Relaxed structures from a DFT study of S at the asymmetric 52.2° grain boundary (3 -4 0)/(2 -11 10) (Σ75) in fcc Ir

They can include metastable forms and reference structures, such as a clean host or a free molecule. Learned potentials proposed many of the starting structures, and made any amorphous part.

A form of the boundary (Ir239S8), relaxed in r2SCAN:
247
Lattice="9.8028 0 0.0016 2.2622 11.3109 0.0119 6.0242 0.3804 32.4815" pbc="T T T"
Ir 8.478 0.258 0.168
Ir 9.243 4.034 0.224
Ir 9.993 7.809 0.19
Ir 5.847 0.794 0.581
Ir 6.604 4.563 0.59
Ir 7.351 8.328 0.584
Ir 4.715 8.855 0.943
Ir 3.217 1.323 0.986
Ir 3.955 5.088 0.97
Ir 11.878 9.389 1.331
Ir 10.372 1.846 1.366
Ir 11.128 5.614 1.35
Ir 7.736 2.375 1.731
Ir 8.486 6.144 1.731
Ir 9.231 9.92 1.695
Ir 5.091 2.904 2.116
Ir 5.837 6.667 2.101
Ir 6.595 10.449 2.121
Ir 2.449 3.421 2.519
Ir 3.205 7.206 2.465
Ir 3.962 10.981 2.495
Ir 8.854 0.193 2.863
Ir 9.616 3.961 2.891
Ir 10.36 7.73 2.857
Ir 7.715 8.246 3.248
Ir 6.221 0.724 3.265
Ir 6.97 4.5 3.27
Ir 4.315 5.002 3.641
Ir 5.077 8.796 3.629
Ir 3.59 1.264 3.671
Ir 12.243 9.324 3.999
Ir 10.736 1.768 4.086
Ir 11.498 5.534 4.056
Ir 8.102 2.308 4.422
Ir 9.583 9.85 4.354
Ir 8.881 6.065 4.467
Ir 5.479 2.841 4.836
Ir 6.205 6.595 4.781
Ir 6.97 10.374 4.847
Ir 3.579 7.148 5.145
Ir 4.358 10.906 5.185
Ir 2.798 3.31 5.283
Ir 10.75 7.663 5.524
Ir 9.247 0.111 5.575
Ir 9.985 3.867 5.599
Ir 7.364 4.404 5.94
Ir 8.103 8.183 5.927
Ir 6.586 0.668 5.973
Ir 4.661 4.921 6.314
Ir 5.493 8.754 6.3
Ir 3.995 1.167 6.352
Ir 12.679 9.273 6.611
Ir 11.924 5.417 6.763
Ir 11.107 1.576 6.854
Ir 9.981 9.711 6.907
Ir 8.443 2.218 7.112
Ir 9.305 6.035 7.111
Ir 6.556 6.518 7.447
Ir 5.853 2.877 7.581
Ir 7.454 10.345 7.552
Ir 4.036 7.063 7.74
Ir 3.165 3.163 8.014
Ir 11.553 11.22 8.223
Ir 11.459 8.239 8.573
Ir 3.058 0.464 8.663
S 11.041 6.061 8.756
S 9.338 3.355 8.86
S 6.136 4.755 8.933
S 8.197 6.774 8.941
Ir 5.572 9.04 8.86
Ir 6.848 1.032 9.114
Ir 9.451 9.742 9.399
Ir 10.806 1.782 9.547
Ir 13.252 10.263 9.89
Ir 4.149 4.899 10.046
Ir 4.561 2.19 10.1
Ir 3.737 7.633 10.15
Ir 7.181 10.794 10.264
Ir 7.544 8.191 10.535
Ir 8.257 2.728 10.738
Ir 7.779 5.386 10.652
Ir 10.984 11.378 10.836
Ir 11.65 5.935 11.048
Ir 11.29 8.668 11.083
Ir 12.106 3.318 11.239
Ir 2.667 0.632 11.335
Ir 5.292 9.215 11.54
Ir 5.612 6.538 11.69
Ir 6.401 1.149 11.827
Ir 5.991 3.818 11.767
Ir 9.082 9.79 12.049
Ir 9.407 7.059 12.138
Ir 9.785 4.408 12.248
Ir 10.195 1.733 12.355
Ir 12.838 10.35 12.54
Ir 13.185 7.633 12.728
Ir 3.749 4.954 12.769
Ir 4.141 2.253 12.886
Ir 6.786 10.882 13.031
Ir 7.179 8.2 13.189
Ir 7.532 5.506 13.315
Ir 7.902 2.821 13.395
Ir 10.554 11.45 13.557
Ir 10.924 8.746 13.711
Ir 11.297 6.062 13.796
Ir 11.683 3.384 13.897
Ir 12.046 0.688 14.047
Ir 4.897 9.304 14.223
Ir 5.639 3.931 14.436
Ir 5.28 6.624 14.357
Ir 6.022 1.245 14.541
Ir 8.665 9.87 14.733
Ir 9.042 7.171 14.856
Ir 9.421 4.473 14.962
Ir 9.8 1.796 15.074
Ir 12.434 10.417 15.219
Ir 12.806 7.731 15.388
Ir 13.192 5.038 15.469
Ir 3.766 2.337 15.575
Ir 6.405 10.97 15.727
Ir 6.783 8.283 15.878
Ir 7.16 5.585 16.001
Ir 7.537 2.888 16.091
Ir 7.916 0.207 16.242
Ir 10.558 8.836 16.391
Ir 10.935 6.14 16.481
Ir 11.312 3.441 16.603
Ir 11.689 0.754 16.755
Ir 14.329 9.387 16.907
Ir 4.902 6.686 17.013
Ir 5.289 3.993 17.094
Ir 5.661 1.307 17.263
Ir 8.295 9.929 17.408
Ir 8.674 7.252 17.519
Ir 9.053 4.553 17.626
Ir 9.429 1.854 17.749
Ir 12.073 10.479 17.94
Ir 12.456 7.793 18.045
Ir 12.814 5.101 18.125
Ir 13.198 2.42 18.259
Ir 6.049 11.037 18.435
Ir 6.412 8.34 18.585
Ir 6.798 5.663 18.685
Ir 7.171 2.978 18.771
Ir 7.541 0.275 18.924
Ir 10.193 8.903 19.087
Ir 10.563 6.218 19.166
Ir 10.915 3.525 19.293
Ir 11.309 0.842 19.451
Ir 13.953 9.471 19.596
Ir 14.345 6.771 19.713
Ir 4.91 4.092 19.753
Ir 5.256 1.374 19.942
Ir 7.899 9.991 20.126
Ir 8.309 7.317 20.234
Ir 8.687 4.666 20.343
Ir 9.012 1.935 20.433
Ir 12.104 7.906 20.714
Ir 11.693 10.576 20.655
Ir 12.482 5.186 20.792
Ir 12.803 2.51 20.942
Ir 15.428 11.093 21.146
Ir 5.988 8.406 21.243
Ir 6.804 3.056 21.399
Ir 6.444 5.789 21.434
Ir 7.11 0.346 21.646
Ir 9.837 8.996 21.744
Ir 10.315 6.339 21.83
Ir 10.551 3.534 21.946
Ir 10.913 0.93 22.218
Ir 14.357 4.092 22.332
Ir 13.945 6.826 22.436
Ir 13.533 9.534 22.382
Ir 4.842 1.461 22.591
Ir 7.289 9.942 22.935
Ir 8.644 1.982 23.083
Ir 11.247 10.692 23.368
S 9.897 4.95 23.541
S 11.958 6.969 23.549
Ir 12.522 2.685 23.622
S 8.757 8.37 23.622
S 7.054 5.664 23.725
Ir 15.037 11.26 23.818
Ir 6.635 3.485 23.908
Ir 6.541 0.504 24.258
Ir 14.93 8.561 24.468
Ir 14.059 4.662 24.742
Ir 10.641 1.379 24.93
Ir 12.241 8.847 24.901
Ir 11.539 5.206 25.035
Ir 8.79 5.689 25.371
Ir 9.651 9.507 25.369
Ir 8.113 2.014 25.575
Ir 6.987 10.149 25.627
Ir 6.17 6.307 25.719
Ir 5.415 2.451 25.871
Ir 14.099 10.557 26.13
Ir 12.601 2.97 26.182
Ir 13.433 6.804 26.168
Ir 10.73 7.32 26.542
Ir 11.508 11.056 26.508
Ir 9.992 3.541 26.555
Ir 8.11 7.857 26.883
Ir 8.847 11.614 26.906
Ir 7.345 4.061 26.958
Ir 15.296 8.414 27.198
Ir 13.737 0.818 27.297
Ir 14.516 4.576 27.336
Ir 11.124 1.351 27.635
Ir 12.615 8.883 27.645
Ir 11.89 5.129 27.701
Ir 9.214 5.659 28.015
Ir 8.511 1.874 28.127
Ir 9.992 9.416 28.06
Ir 6.596 6.191 28.426
Ir 7.358 9.956 28.396
Ir 5.852 2.4 28.483
Ir 13.779 6.722 28.841
Ir 14.505 10.46 28.81
Ir 13.018 2.928 28.853
Ir 10.38 3.478 29.233
Ir 11.124 7.224 29.212
Ir 11.874 11 29.216
Ir 7.734 3.994 29.625
Ir 8.478 7.764 29.591
Ir 9.24 11.531 29.618
Ir 14.133 0.743 29.987
Ir 14.89 4.518 30.017
Ir 15.645 8.304 29.963
Ir 11.499 1.276 30.361
Ir 12.257 5.058 30.381
Ir 13.003 8.82 30.366
Ir 8.863 1.804 30.787
Ir 9.609 5.581 30.75
Ir 10.359 9.349 30.75
Ir 6.967 6.111 31.131
Ir 7.722 9.878 31.116
Ir 6.216 2.335 31.15
Ir 13.379 2.87 31.538
Ir 14.14 6.636 31.511
Ir 14.877 10.401 31.496
Ir 10.743 3.396 31.898
Ir 11.491 7.161 31.892
Ir 12.247 10.93 31.901
Ir 8.101 3.915 32.292
Ir 8.852 7.691 32.257
Ir 9.616 11.466 32.313

A form of the boundary (Ir239S8), relaxed in r2SCAN:
247
Lattice="9.8028 0 0.0003 2.2622 11.3109 -0.0059 6.0723 0.1556 32.4325" pbc="T T T"
Ir 8.478 0.262 0.167
Ir 9.24 4.031 0.223
Ir 9.99 7.811 0.174
Ir 5.846 0.793 0.584
Ir 6.605 4.561 0.591
Ir 7.353 8.329 0.579
Ir 4.715 8.855 0.941
Ir 3.215 1.323 0.986
Ir 3.955 5.088 0.971
Ir 11.123 5.615 1.34
Ir 11.878 9.393 1.337
Ir 10.371 1.845 1.361
Ir 7.733 2.374 1.733
Ir 8.489 6.144 1.727
Ir 9.235 9.921 1.694
Ir 5.09 2.905 2.123
Ir 5.837 6.665 2.099
Ir 6.595 10.454 2.118
Ir 2.446 3.417 2.527
Ir 3.203 7.201 2.462
Ir 3.964 10.984 2.505
Ir 8.853 0.199 2.864
Ir 9.618 3.953 2.889
Ir 10.364 7.733 2.852
Ir 7.714 8.244 3.238
Ir 6.223 0.726 3.272
Ir 6.976 4.493 3.279
Ir 4.317 4.998 3.644
Ir 5.08 8.804 3.617
Ir 3.582 1.257 3.682
Ir 11.507 5.532 4.042
Ir 12.251 9.327 4.005
Ir 10.731 1.768 4.105
Ir 8.105 2.31 4.435
Ir 8.878 6.065 4.426
Ir 9.584 9.844 4.351
Ir 6.208 6.599 4.777
Ir 6.962 10.36 4.827
Ir 5.468 2.839 4.852
Ir 3.59 7.151 5.121
Ir 4.337 10.879 5.204
Ir 2.806 3.326 5.28
Ir 10.777 7.664 5.513
Ir 9.236 0.092 5.571
Ir 9.991 3.881 5.607
Ir 8.083 8.188 5.902
Ir 6.586 0.638 5.982
Ir 7.377 4.419 5.957
Ir 4.703 4.956 6.288
Ir 5.489 8.739 6.287
Ir 3.993 1.162 6.355
Ir 12.642 9.244 6.723
Ir 11.107 1.539 6.845
Ir 11.882 5.537 6.763
Ir 9.998 9.672 6.908
Ir 9.309 6.087 7.023
Ir 8.43 2.211 7.111
Ir 6.594 6.539 7.504
Ir 7.453 10.305 7.534
Ir 5.822 2.853 7.571
Ir 4.043 7.078 7.716
Ir 3.106 2.971 8.148
Ir 11.553 11.231 8.204
Ir 11.175 7.723 8.334
Ir 3.073 0.311 8.646
S 9.366 3.265 8.873
S 6.165 4.724 8.91
S 11.876 4.859 8.933
Ir 5.624 8.918 8.856
S 8.43 6.598 8.96
Ir 6.879 0.937 9.06
Ir 9.498 9.63 9.372
Ir 10.803 1.636 9.565
Ir 13.253 10.136 9.81
Ir 4.174 4.817 10.029
Ir 4.615 2.029 10.121
Ir 3.717 7.536 10.103
Ir 7.217 10.663 10.248
Ir 7.596 8.036 10.481
Ir 7.803 5.239 10.631
Ir 8.282 2.6 10.73
Ir 11.003 11.248 10.813
Ir 11.283 8.519 10.944
Ir 11.684 5.861 11.091
Ir 2.686 0.482 11.318
Ir 12.119 3.162 11.273
Ir 5.322 9.078 11.512
Ir 6.008 3.675 11.747
Ir 5.626 6.411 11.651
Ir 6.429 1.017 11.815
Ir 9.101 9.655 12.011
Ir 9.43 6.924 12.117
Ir 9.807 4.275 12.238
Ir 10.214 1.595 12.346
Ir 12.853 10.205 12.49
Ir 13.201 7.502 12.694
Ir 3.786 4.821 12.785
Ir 4.167 2.105 12.865
Ir 6.807 10.74 13.013
Ir 7.2 8.062 13.147
Ir 7.543 5.372 13.279
Ir 7.932 2.682 13.395
Ir 10.582 11.303 13.531
Ir 10.948 8.614 13.656
Ir 11.32 5.925 13.775
Ir 11.707 3.247 13.891
Ir 12.065 0.541 14.02
Ir 4.915 9.169 14.194
Ir 5.301 6.492 14.33
Ir 5.664 3.79 14.415
Ir 6.05 1.106 14.526
Ir 8.683 9.736 14.704
Ir 9.061 7.037 14.826
Ir 9.442 4.339 14.949
Ir 9.818 1.656 15.052
Ir 12.459 10.276 15.19
Ir 12.827 7.596 15.359
Ir 13.213 4.9 15.455
Ir 3.787 2.194 15.554
Ir 6.429 10.831 15.706
Ir 6.806 8.148 15.845
Ir 7.18 5.446 15.968
Ir 7.56 2.753 16.093
Ir 10.2 11.38 16.211
Ir 10.579 8.697 16.34
Ir 10.958 6.003 16.465
Ir 11.332 3.301 16.587
Ir 11.709 0.618 16.727
Ir 14.351 9.255 16.878
Ir 4.925 6.549 16.978
Ir 5.311 3.854 17.073
Ir 5.68 1.174 17.243
Ir 8.32 9.793 17.381
Ir 8.696 7.111 17.484
Ir 9.077 4.412 17.607
Ir 9.455 1.713 17.729
Ir 12.089 10.344 17.907
Ir 12.474 7.659 18.018
Ir 12.837 4.958 18.102
Ir 13.224 2.281 18.239
Ir 6.073 10.908 18.413
Ir 6.431 8.202 18.542
Ir 6.819 5.525 18.657
Ir 7.191 2.835 18.777
Ir 7.557 0.146 18.902
Ir 10.206 8.767 19.038
Ir 10.596 6.077 19.154
Ir 10.938 3.388 19.286
Ir 11.332 0.71 19.42
Ir 14.353 6.629 19.648
Ir 13.971 9.344 19.568
Ir 4.938 3.947 19.739
Ir 5.285 1.244 19.943
Ir 7.925 9.854 20.087
Ir 8.332 7.175 20.194
Ir 8.708 4.525 20.316
Ir 9.037 1.795 20.422
Ir 11.709 10.432 20.618
Ir 12.13 7.775 20.685
Ir 12.513 5.039 20.781
Ir 12.817 2.371 20.921
Ir 15.453 10.967 21.115
Ir 6.02 8.287 21.16
Ir 6.454 5.589 21.342
Ir 6.855 2.93 21.488
Ir 7.136 0.202 21.62
Ir 9.856 8.849 21.703
Ir 10.336 6.211 21.801
Ir 10.542 3.414 21.952
Ir 10.922 0.787 22.185
Ir 14.422 3.913 22.33
Ir 13.524 9.421 22.312
Ir 13.965 6.632 22.404
Ir 4.885 1.313 22.622
Ir 7.336 9.813 22.868
Ir 8.641 1.819 23.061
Ir 11.26 10.513 23.373
S 9.708 4.852 23.473
S 6.262 6.59 23.5
S 11.973 6.725 23.523
Ir 12.515 2.531 23.577
S 8.772 8.184 23.559
Ir 15.065 11.138 23.787
Ir 6.963 3.726 24.099
Ir 6.586 0.219 24.228
Ir 15.032 8.478 24.285
Ir 14.096 4.372 24.717
Ir 10.685 1.144 24.899
Ir 11.544 4.91 24.928
Ir 12.316 8.596 24.862
Ir 9.709 9.238 25.322
Ir 8.83 5.363 25.409
Ir 8.14 1.778 25.525
Ir 7.031 9.91 25.588
Ir 5.497 2.205 25.71
Ir 6.256 5.913 25.669
Ir 12.649 2.71 26.145
Ir 13.436 6.494 26.145
Ir 14.146 10.287 26.078
Ir 10.056 3.262 26.53
Ir 10.761 7.03 26.476
Ir 11.553 10.812 26.45
Ir 8.147 7.568 26.826
Ir 7.361 3.785 26.92
Ir 8.902 11.357 26.861
Ir 13.801 0.57 27.228
Ir 15.333 8.124 27.153
Ir 14.548 4.298 27.312
Ir 11.177 1.089 27.606
Ir 12.671 8.611 27.581
Ir 11.93 4.85 27.656
Ir 9.26 5.384 28.007
Ir 10.033 9.14 27.998
Ir 8.554 1.606 28.081
Ir 7.407 9.682 28.327
Ir 5.888 2.122 28.428
Ir 6.632 5.917 28.391
Ir 13.058 2.645 28.816
Ir 13.822 6.451 28.789
Ir 14.556 10.192 28.75
Ir 10.425 3.206 29.194
Ir 11.163 6.957 29.154
Ir 11.916 10.723 29.161
Ir 8.52 7.496 29.544
Ir 7.775 3.716 29.581
Ir 9.285 11.25 29.568
Ir 14.175 0.465 29.928
Ir 15.692 8.033 29.906
Ir 14.935 4.248 29.97
Ir 11.544 0.996 30.315
Ir 12.301 4.784 30.334
Ir 13.049 8.545 30.309
Ir 8.904 1.528 30.739
Ir 9.65 5.306 30.706
Ir 10.405 9.075 30.7
Ir 6.26 2.057 31.096
Ir 7.015 5.834 31.093
Ir 7.767 9.604 31.072
Ir 14.923 10.127 31.446
Ir 13.424 2.594 31.492
Ir 14.183 6.361 31.461
Ir 11.534 6.888 31.842
Ir 12.292 10.656 31.849
Ir 10.786 3.12 31.854
Ir 8.899 7.419 32.21
Ir 8.149 3.639 32.259
Ir 9.661 11.188 32.266

The guest in the perfect crystal (Ir144S), relaxed in r2SCAN:
145
Lattice="14.1274 0 0 0.2616 14.1249 0 6.5404 -7.186 10.255" pbc="T T T"
Ir 14.359 14.095 0.001
Ir 9.153 12.651 0.145
Ir 11.757 13.383 0.073
Ir 6.546 11.909 0.215
Ir 3.925 11.173 0.286
Ir 12.818 9.712 0.427
Ir 1.303 10.435 0.356
Ir 10.201 8.976 0.492
Ir 4.979 7.515 0.643
Ir 7.59 8.239 0.562
Ir 2.373 6.807 0.734
Ir 13.838 6.059 0.806
Ir 8.643 4.56 0.926
Ir 11.245 5.305 0.854
Ir 6.066 3.832 0.992
Ir 12.246 1.594 1.208
Ir 3.568 3.146 1.232
Ir 9.67 0.868 1.287
Ir 14.745 2.316 1.312
Ir 7.066 0.125 1.359
Ir 4.474 -0.626 1.451
Ir 2.073 12.75 1.523
Ir 10.985 11.31 1.638
Ir 13.595 12.037 1.572
Ir 8.372 10.575 1.71
Ir 5.756 9.842 1.779
Ir 14.649 8.377 1.93
Ir 3.141 9.113 1.855
Ir 12.029 7.641 1.992
Ir 6.812 6.169 2.134
Ir 9.419 6.901 2.061
Ir 4.201 5.466 2.226
Ir 15.694 4.712 2.309
Ir 10.457 3.217 2.423
Ir 13.05 3.985 2.368
Ir 7.857 2.474 2.495
Ir 5.263 1.713 2.59
Ir 14.108 0.228 2.73
Ir 2.619 0.985 2.665
Ir 8.892 -1.211 2.85
Ir 11.5 -0.476 2.78
Ir 6.281 -1.951 2.923
Ir 3.924 11.442 2.999
Ir 12.818 9.969 3.136
Ir 15.433 10.7 3.066
Ir 10.202 9.239 3.198
Ir 7.583 8.501 3.267
Ir 16.486 7.038 3.427
Ir 4.975 7.769 3.352
Ir 13.863 6.297 3.496
Ir 8.633 4.819 3.63
Ir 11.243 5.56 3.562
Ir 6.025 4.08 3.708
Ir 3.401 3.344 3.818
Ir 12.289 1.875 3.918
Ir 14.912 2.615 3.889
Ir 9.681 1.134 3.988
Ir 4.449 -0.345 4.137
Ir 7.071 0.394 4.063
Ir 15.95 -1.082 4.206
Ir 10.729 -2.549 4.335
Ir 13.337 -1.819 4.277
Ir 8.374 10.84 4.405
Ir 5.753 10.111 4.479
Ir 14.65 8.624 4.633
Ir 17.264 9.367 4.559
Ir 12.037 7.89 4.692
Ir 6.8 6.415 4.833
Ir 9.414 7.157 4.759
Ir 4.188 5.687 4.921
Ir 15.701 4.946 4.995
Ir 10.465 3.479 5.121
Ir 13.078 4.212 5.062
Ir 7.85 2.736 5.195
Ir 16.741 1.263 5.348
Ir 5.234 1.992 5.275
Ir 14.124 0.526 5.419
Ir 8.903 -0.941 5.548
Ir 11.516 -0.203 5.477
Ir 6.277 -1.677 5.617
Ir 17.782 -2.417 5.691
Ir 12.564 -3.897 5.836
Ir 15.172 -3.157 5.766
Ir 7.587 8.758 5.936
Ir 10.203 9.488 5.864
Ir 4.962 8.023 6.046
Ir 16.482 7.283 6.124
Ir 13.872 6.543 6.192
Ir 8.629 5.065 6.327
Ir 11.251 5.805 6.257
Ir 6.012 4.333 6.402
Ir 17.531 3.602 6.486
Ir 12.297 2.133 6.618
Ir 14.913 2.864 6.556
Ir 9.681 1.402 6.688
Ir 4.444 -0.071 6.831
Ir 7.063 0.66 6.755
Ir 15.961 -0.812 6.904
Ir 10.745 -2.25 7.024
Ir 13.353 -1.546 6.974
Ir 8.107 -3.007 7.089
Ir 5.463 -3.735 7.164
Ir 16.996 -4.496 7.259
Ir 14.658 8.886 7.331
Ir 9.421 7.39 7.445
Ir 12.064 8.117 7.386
Ir 6.786 6.636 7.528
Ir 18.303 5.933 7.62
Ir 15.696 5.201 7.693
Ir 10.466 3.726 7.824
Ir 13.086 4.461 7.761
Ir 7.846 2.99 7.899
Ir 16.742 1.528 8.044
Ir 5.231 2.261 7.975
Ir 14.13 0.792 8.116
Ir 8.914 -0.647 8.231
Ir 11.52 0.066 8.182
Ir 6.252 -1.396 8.303
Ir 10.108 -4.338 8.442
Ir 17.787 -2.147 8.395
Ir 7.157 -5.169 8.522
Ir 12.607 -3.616 8.546
Ir 15.183 -2.89 8.467
Ir 18.787 -5.854 8.762
Ir 16.472 7.543 8.828
Ir 11.277 6.044 8.948
Ir 13.87 6.798 8.899
Ir 8.615 5.296 9.019
Ir 20.136 4.587 9.111
Ir 17.525 3.864 9.192
Ir 12.297 2.391 9.327
Ir 14.913 3.127 9.262
Ir 9.684 1.667 9.398
Ir 18.569 0.193 9.539
Ir 7.062 0.929 9.468
Ir 15.961 -0.549 9.609
Ir 13.357 -1.281 9.681
Ir 8.048 -2.528 9.806
Ir 10.756 -1.992 9.753
Ir 19.584 -3.485 9.896
Ir 14.4 -4.975 10.042
S 8.633 -4.604 10.004
Ir 16.994 -4.233 9.967
Ir 11.81 -5.723 10.113
Ir 9.219 -6.68 10.203

The guest in the perfect crystal (Ir144S), relaxed in r2SCAN:
145
Lattice="14.1274 0 0 0.2616 14.1249 0 6.5404 -7.186 10.255" pbc="T T T"
Ir 14.127 0.001 0.002
Ir 9.158 12.654 0.148
Ir 11.771 13.387 0.075
Ir 6.545 11.925 0.215
Ir 3.924 11.185 0.286
Ir 12.827 9.716 0.432
Ir 1.309 10.449 0.361
Ir 10.207 8.981 0.49
Ir 7.601 8.253 0.573
Ir 2.356 6.782 0.72
Ir 5.005 7.609 0.7
Ir 13.791 6.103 0.844
Ir 8.636 4.552 0.932
Ir 11.233 5.293 0.858
Ir 6.028 3.816 1.013
Ir 12.283 1.601 1.217
Ir 14.895 2.335 1.151
Ir 9.679 0.865 1.285
Ir 4.445 -0.61 1.429
Ir 7.071 0.124 1.363
Ir 3.462 2.884 1.416
Ir 2.089 12.771 1.503
Ir 10.992 11.317 1.645
Ir 13.604 12.048 1.568
Ir 8.372 10.587 1.712
Ir 5.77 9.879 1.797
Ir 14.649 8.375 1.931
Ir 3.141 9.116 1.86
Ir 12.007 7.655 2.003
Ir 6.806 6.163 2.141
Ir 9.416 6.901 2.065
Ir 4.196 5.429 2.225
Ir 15.69 4.684 2.293
Ir 10.458 3.209 2.425
Ir 13.076 3.948 2.353
Ir 7.857 2.467 2.503
Ir 5.318 1.676 2.631
Ir 14.118 0.255 2.714
Ir 2.571 0.901 2.701
Ir 11.512 -0.475 2.78
Ir 6.282 -1.936 2.933
Ir 8.897 -1.209 2.855
Ir 3.924 11.441 2.998
Ir 12.823 9.971 3.135
Ir 15.436 10.703 3.069
Ir 10.191 9.242 3.173
Ir 7.586 8.501 3.277
Ir 2.359 7.023 3.419
Ir 4.974 7.771 3.359
Ir 13.866 6.293 3.491
Ir 8.635 4.81 3.629
Ir 11.246 5.547 3.556
Ir 6.023 4.077 3.708
Ir 14.908 2.604 3.847
Ir 12.295 1.864 3.917
Ir 3.409 3.356 3.894
Ir 9.681 1.124 3.988
Ir 4.447 -0.354 4.146
Ir 7.091 0.373 4.087
Ir 15.946 -1.109 4.23
Ir 10.729 -2.552 4.339
Ir 13.339 -1.815 4.275
Ir 8.365 10.84 4.413
Ir 5.753 10.101 4.49
Ir 14.657 8.627 4.628
Ir 17.268 9.361 4.564
Ir 12.04 7.884 4.687
Ir 6.802 6.418 4.841
Ir 9.414 7.143 4.756
Ir 4.192 5.683 4.928
Ir 13.089 4.22 5.045
Ir 15.709 4.939 4.987
Ir 10.466 3.467 5.122
Ir 7.851 2.72 5.199
Ir 5.241 1.994 5.29
Ir 14.127 0.528 5.416
Ir 16.729 1.265 5.352
Ir 11.516 -0.204 5.477
Ir 6.274 -1.687 5.625
Ir 8.907 -0.958 5.572
Ir 17.782 -2.429 5.703
Ir 12.563 -3.899 5.838
Ir 15.171 -3.173 5.779
Ir 10.201 9.488 5.793
Ir 7.583 8.753 5.979
Ir 16.486 7.283 6.128
Ir 4.97 8.016 6.055
Ir 13.894 6.526 6.176
Ir 8.624 5.04 6.316
Ir 11.252 5.797 6.254
Ir 6.022 4.338 6.415
Ir 17.53 3.601 6.52
Ir 12.311 2.163 6.599
Ir 14.91 2.872 6.551
Ir 9.684 1.401 6.689
Ir 18.547 -0.063 6.825
Ir 7.066 0.662 6.768
Ir 15.954 -0.817 6.906
Ir 10.74 -2.292 7.04
Ir 13.348 -1.552 6.978
Ir 8.102 -3.034 7.112
Ir 5.49 -3.764 7.192
Ir 17 -4.507 7.267
Ir 14.657 8.876 7.333
Ir 9.375 7.307 7.429
Ir 12.12 8.079 7.359
Ir 6.795 6.669 7.547
Ir 18.315 5.941 7.625
Ir 15.698 5.205 7.696
Ir 10.468 3.734 7.832
Ir 13.083 4.472 7.758
Ir 7.851 2.996 7.907
Ir 16.746 1.535 8.048
Ir 5.237 2.269 7.985
Ir 11.545 0.147 8.116
Ir 14.143 0.803 8.115
Ir 10.002 -4.628 8.317
Ir 6.205 -1.363 8.26
Ir 8.899 -0.67 8.263
Ir 17.774 -2.157 8.398
Ir 12.57 -3.635 8.538
Ir 15.176 -2.899 8.473
Ir 7.308 -5.117 8.682
Ir 18.822 -5.85 8.761
Ir 16.48 7.542 8.836
Ir 13.871 6.8 8.907
Ir 8.63 5.322 9.042
Ir 11.247 6.067 8.971
Ir 20.144 4.6 9.122
Ir 17.533 3.867 9.204
Ir 12.306 2.416 9.33
Ir 14.918 3.137 9.259
Ir 9.685 1.665 9.404
Ir 18.579 0.202 9.539
Ir 7.071 0.924 9.473
Ir 15.991 -0.535 9.612
Ir 10.982 -1.714 9.73
Ir 13.464 -1.264 9.685
Ir 7.728 -2.633 9.818
Ir 19.502 -3.546 9.905
S 9.68 -3.314 9.883
Ir 14.368 -4.981 10.046
Ir 16.963 -4.251 9.974
Ir 11.773 -5.732 10.12
Ir 9.153 -6.47 10.187
